Relaxed structures from a DFT study of the step O-H* + SiH2I2 → O-SiH2I* + HI on α-cristobalite SiO2(101) with 4.9 single silanols per nm²

They can include metastable forms, forms that only their symmetry keeps from distorting, and reference structures, such as a clean host or a free molecule. Many lattices were held, and may come from another functional. Learned potentials proposed many of the starting structures, and made any amorphous part.

A slab (17 H, 1 I, 64 O and 33 Si atoms), relaxed in r2SCAN+rVV10 with the first 40 atoms held:
115
Lattice="12.8567 0 0 -2.0524 12.6918 0 0 0 21" pbc="T T F"
H 7.08 2.814 4.75
H 3.353 5.987 4.75
H -0.375 9.16 4.75
H 8.755 12.333 4.75
H 1.73 0.184 5.224
H 10.859 3.357 5.224
H 7.132 6.53 5.224
H 3.405 9.703 5.224
O 5.86 1.102 6.082
Si 6.589 2.542 6.105
O 2.133 4.275 6.082
Si 2.862 5.715 6.105
O 11.262 7.448 6.082
Si -0.866 8.888 6.105
O 7.535 10.621 6.082
Si 8.264 12.061 6.105
O 9.267 0.518 6.524
O 5.539 3.691 6.524
O 1.812 6.864 6.524
O 10.941 10.037 6.524
Si 2.254 0.295 6.593
O 0 2.816 6.648
Si 11.383 3.467 6.593
O 9.129 5.989 6.648
Si 7.656 6.64 6.593
O 5.402 9.162 6.648
Si 3.929 9.813 6.593
O 1.675 12.335 6.648
O 2.383 1.84 7.04
O 11.512 5.013 7.04
O 7.785 8.186 7.04
O 4.058 11.358 7.04
Si 5.232 0.017 7.095
Si 1.505 3.19 7.095
Si 10.634 6.363 7.095
Si 6.907 9.536 7.095
O 7.806 2.577 7.164
O 4.078 5.75 7.164
O 0.351 8.923 7.164
O 9.481 12.096 7.164
Si 9.109 1.722 7.6
O 10.409 2.679 7.615
Si 5.378 4.892 7.603
O 6.68 5.848 7.616
Si 1.651 8.065 7.607
O 2.953 9.022 7.617
Si 10.775 11.237 7.599
O -0.772 12.186 7.62
O 5.247 0.634 8.59
O 1.534 3.837 8.57
O 10.673 7.018 8.566
O 6.92 10.17 8.578
O 8.944 1.152 9.103
O 5.192 4.302 9.096
O 1.462 7.5 9.111
O 10.519 10.657 9.084
O 9.198 5.352 9.949
O 0.132 2.133 9.986
Si 0.878 3.571 10.015
Si 9.992 6.763 9.999
O 5.453 8.548 10.037
Si 6.264 9.949 10.033
O 1.755 11.684 10.046
Si 4.602 0.405 10.052
O 8.972 7.967 10.334
O 3.597 1.622 10.395
O -0.167 4.757 10.352
O 5.278 11.185 10.362
Si 9.44 1.389 10.628
Si 5.683 4.532 10.625
Si 11.044 10.831 10.602
Si 1.929 7.685 10.654
O -0.347 10.167 10.733
O 10.903 0.763 10.888
O 7.156 3.918 10.867
O 3.405 7.083 10.896
O 9.562 2.958 10.989
O 5.799 6.103 10.969
O -1.65 12.388 11.001
Si 12.462 1.097 11.126
O 2.041 3.618 11.136
Si 8.699 4.318 11.1
O 11.147 6.762 11.133
Si 4.951 7.468 11.146
O 2.019 9.245 11.077
O 7.44 9.958 11.143
Si 1.16 10.612 11.102
O 5.768 0.421 11.176
Si 3.364 2.768 11.521
Si -0.397 5.887 11.492
Si 8.743 9.072 11.498
Si 5.079 12.308 11.509
O 8.375 0.641 11.582
O 4.642 3.757 11.593
O 0.88 6.876 11.588
O 10.026 10.058 11.596
O 1.268 11.364 12.541
O -0.144 1.769 12.589
O 8.92 5.024 12.555
O 5.158 8.077 12.638
H 0.771 1.743 12.908
H 9.823 4.971 12.902
O -0.763 5.174 12.911
H 6.074 8.164 12.937
O 8.399 8.326 12.905
O 4.958 11.584 12.942
O 2.984 2.112 12.959
H 8.699 7.414 13.004
H -0.366 4.314 13.092
H 1.008 10.895 13.337
H 3.576 1.458 13.355
H 3.231 10.002 13.991
Si 4.237 11.037 14.277
H 5.263 10.579 15.228
I 5.105 0.209 15.382

A slab (17 H, 1 I, 64 O and 33 Si atoms), relaxed in rev-vdW-DF2 with the first 40 atoms held:
115
Lattice="12.8567 0 0 -2.0524 12.6918 0 0 0 21" pbc="T T F"
H 7.08 2.814 4.75
H 3.353 5.987 4.75
H -0.375 9.16 4.75
H 8.755 12.333 4.75
H 1.73 0.184 5.224
H 10.859 3.357 5.224
H 7.132 6.53 5.224
H 3.405 9.703 5.224
O 5.86 1.102 6.082
Si 6.589 2.542 6.105
O 2.133 4.275 6.082
Si 2.862 5.715 6.105
O 11.262 7.448 6.082
Si -0.866 8.888 6.105
O 7.535 10.621 6.082
Si 8.264 12.061 6.105
O 9.267 0.518 6.524
O 5.539 3.691 6.524
O 1.812 6.864 6.524
O 10.941 10.037 6.524
Si 2.254 0.295 6.593
O 0 2.816 6.648
Si 11.383 3.467 6.593
O 9.129 5.989 6.648
Si 7.656 6.64 6.593
O 5.402 9.162 6.648
Si 3.929 9.813 6.593
O 1.675 12.335 6.648
O 2.383 1.84 7.04
O 11.512 5.013 7.04
O 7.785 8.186 7.04
O 4.058 11.358 7.04
Si 5.232 0.017 7.095
Si 1.505 3.19 7.095
Si 10.634 6.363 7.095
Si 6.907 9.536 7.095
O 7.806 2.577 7.164
O 4.078 5.75 7.164
O 0.351 8.923 7.164
O 9.481 12.096 7.164
Si 9.111 1.717 7.622
O 10.419 2.68 7.647
Si 5.379 4.887 7.624
O 6.69 5.849 7.647
Si 1.652 8.06 7.628
O 2.962 9.023 7.649
Si 10.776 11.232 7.62
O -0.763 12.187 7.651
O 5.248 0.642 8.604
O 1.536 3.845 8.582
O 10.676 7.028 8.578
O 6.921 10.179 8.59
O 8.932 1.137 9.132
O 5.181 4.282 9.124
O 1.451 7.477 9.138
O 10.502 10.642 9.112
O 0.136 2.115 10.008
Si 0.87 3.573 10.034
O 9.201 5.336 9.968
Si 9.984 6.767 10.018
Si 4.591 0.41 10.074
O 5.452 8.534 10.059
Si 6.254 9.954 10.053
O 1.75 11.671 10.066
O 8.938 7.967 10.348
O 3.564 1.627 10.412
O -0.2 4.756 10.364
O 5.245 11.191 10.375
Si 11.052 10.804 10.638
Si 9.452 1.367 10.665
Si 5.698 4.507 10.659
Si 1.942 7.658 10.688
O -0.339 10.106 10.749
O 10.914 0.704 10.917
O 7.173 3.859 10.892
O 3.419 7.023 10.921
O 9.614 2.943 11.035
O 5.852 6.087 11.004
O -1.606 12.366 11.048
Si 8.716 4.297 11.138
O 2.064 9.228 11.113
Si 1.168 10.588 11.135
O 5.751 0.443 11.224
Si 12.476 1.074 11.167
O 2.03 3.648 11.175
O 11.137 6.79 11.172
Si 4.967 7.445 11.185
O 7.429 9.988 11.183
Si -0.413 5.882 11.53
Si 8.723 9.066 11.538
O 8.376 0.634 11.639
Si 3.349 2.77 11.564
O 0.885 6.861 11.646
Si 5.062 12.305 11.552
O 4.651 3.747 11.652
O 10.03 10.038 11.655
O -0.142 1.76 12.641
O 8.923 5.017 12.605
O 1.254 11.34 12.59
O 5.161 8.054 12.691
O 8.35 8.304 12.945
H 0.784 1.734 12.965
O 2.947 2.11 13.009
H 9.838 4.968 12.954
O -0.802 5.153 12.953
H 8.652 7.379 13.037
H 6.089 8.143 12.991
O 4.941 11.559 12.986
H -0.416 4.274 13.121
H 3.559 1.475 13.433
H 0.958 10.858 13.379
H 3.21 10.004 14.108
Si 4.228 11.053 14.358
H 5.277 10.619 15.313
I 5.114 0.28 15.426

A slab (17 H, 1 I, 64 O and 33 Si atoms), relaxed in PBEsol with the first 40 atoms held:
115
Lattice="12.8567 0 0 -2.0524 12.6918 0 0 0 21" pbc="T T F"
H 7.08 2.814 4.75
H 3.353 5.987 4.75
H -0.375 9.16 4.75
H 8.755 12.333 4.75
H 1.73 0.184 5.224
H 10.859 3.357 5.224
H 7.132 6.53 5.224
H 3.405 9.703 5.224
O 5.86 1.102 6.082
Si 6.589 2.542 6.105
O 2.133 4.275 6.082
Si 2.862 5.715 6.105
O 11.262 7.448 6.082
Si -0.866 8.888 6.105
O 7.535 10.621 6.082
Si 8.264 12.061 6.105
O 9.267 0.518 6.524
O 5.539 3.691 6.524
O 1.812 6.864 6.524
O 10.941 10.037 6.524
Si 2.254 0.295 6.593
O 0 2.816 6.648
Si 11.383 3.467 6.593
O 9.129 5.989 6.648
Si 7.656 6.64 6.593
O 5.402 9.162 6.648
Si 3.929 9.813 6.593
O 1.675 12.335 6.648
O 2.383 1.84 7.04
O 11.512 5.013 7.04
O 7.785 8.186 7.04
O 4.058 11.358 7.04
Si 5.232 0.017 7.095
Si 1.505 3.19 7.095
Si 10.634 6.363 7.095
Si 6.907 9.536 7.095
O 7.806 2.577 7.164
O 4.078 5.75 7.164
O 0.351 8.923 7.164
O 9.481 12.096 7.164
Si 9.113 1.721 7.616
O 10.417 2.681 7.634
Si 5.381 4.889 7.619
O 6.686 5.851 7.635
Si 1.653 8.062 7.624
O 2.959 9.024 7.636
Si 10.777 11.235 7.617
O -0.764 12.186 7.638
O 5.236 0.622 8.608
O 1.538 3.839 8.579
O 10.683 7.022 8.574
O 6.905 10.166 8.594
O 8.955 1.166 9.136
O 5.203 4.295 9.123
O 1.468 7.497 9.14
O 10.512 10.673 9.118
O 0.146 2.11 10.003
Si 0.875 3.565 10.027
O 9.18 5.353 9.953
Si 9.985 6.766 10.007
Si 4.594 0.406 10.083
O 5.417 8.557 10.074
Si 6.25 9.954 10.062
O 1.742 11.68 10.108
O 8.957 7.977 10.323
O 3.582 1.631 10.418
O -0.196 4.743 10.352
O 5.271 11.203 10.406
Si 9.445 1.414 10.673
Si 5.683 4.537 10.664
Si 1.918 7.672 10.7
Si 11.027 10.83 10.653
O -0.363 10.151 10.785
O 7.158 3.923 10.948
O 10.906 0.78 10.966
O 5.806 6.114 11.001
O 3.395 7.069 10.974
O 9.578 2.985 11.05
O 2.009 9.233 11.143
O -1.655 12.383 11.09
O 5.761 0.449 11.217
Si 12.475 1.113 11.19
O 2.036 3.648 11.16
Si 8.705 4.348 11.152
O 11.135 6.775 11.156
Si 4.947 7.477 11.208
O 7.428 9.965 11.181
Si 1.146 10.607 11.172
Si -0.422 5.864 11.513
Si 8.723 9.05 11.526
O 8.373 0.668 11.634
Si 3.35 2.776 11.556
O 4.639 3.761 11.643
O 0.866 6.847 11.633
Si 5.074 12.329 11.561
O 10.01 10.042 11.652
O -0.099 1.83 12.637
O 8.967 5.094 12.594
O 1.254 11.346 12.626
O 5.191 8.072 12.707
H 0.846 1.825 12.919
O -0.829 5.123 12.921
H 9.906 5.057 12.89
O 8.355 8.257 12.912
O 2.928 2.128 12.998
H -0.494 4.212 13.042
H 8.629 7.317 12.955
H 6.135 8.162 12.962
O 4.952 11.628 13.016
H 3.529 1.489 13.439
H 0.985 10.851 13.417
H 3.229 10.064 14.134
Si 4.214 11.151 14.38
I 5.026 0.341 15.39
H 5.25 10.777 15.381
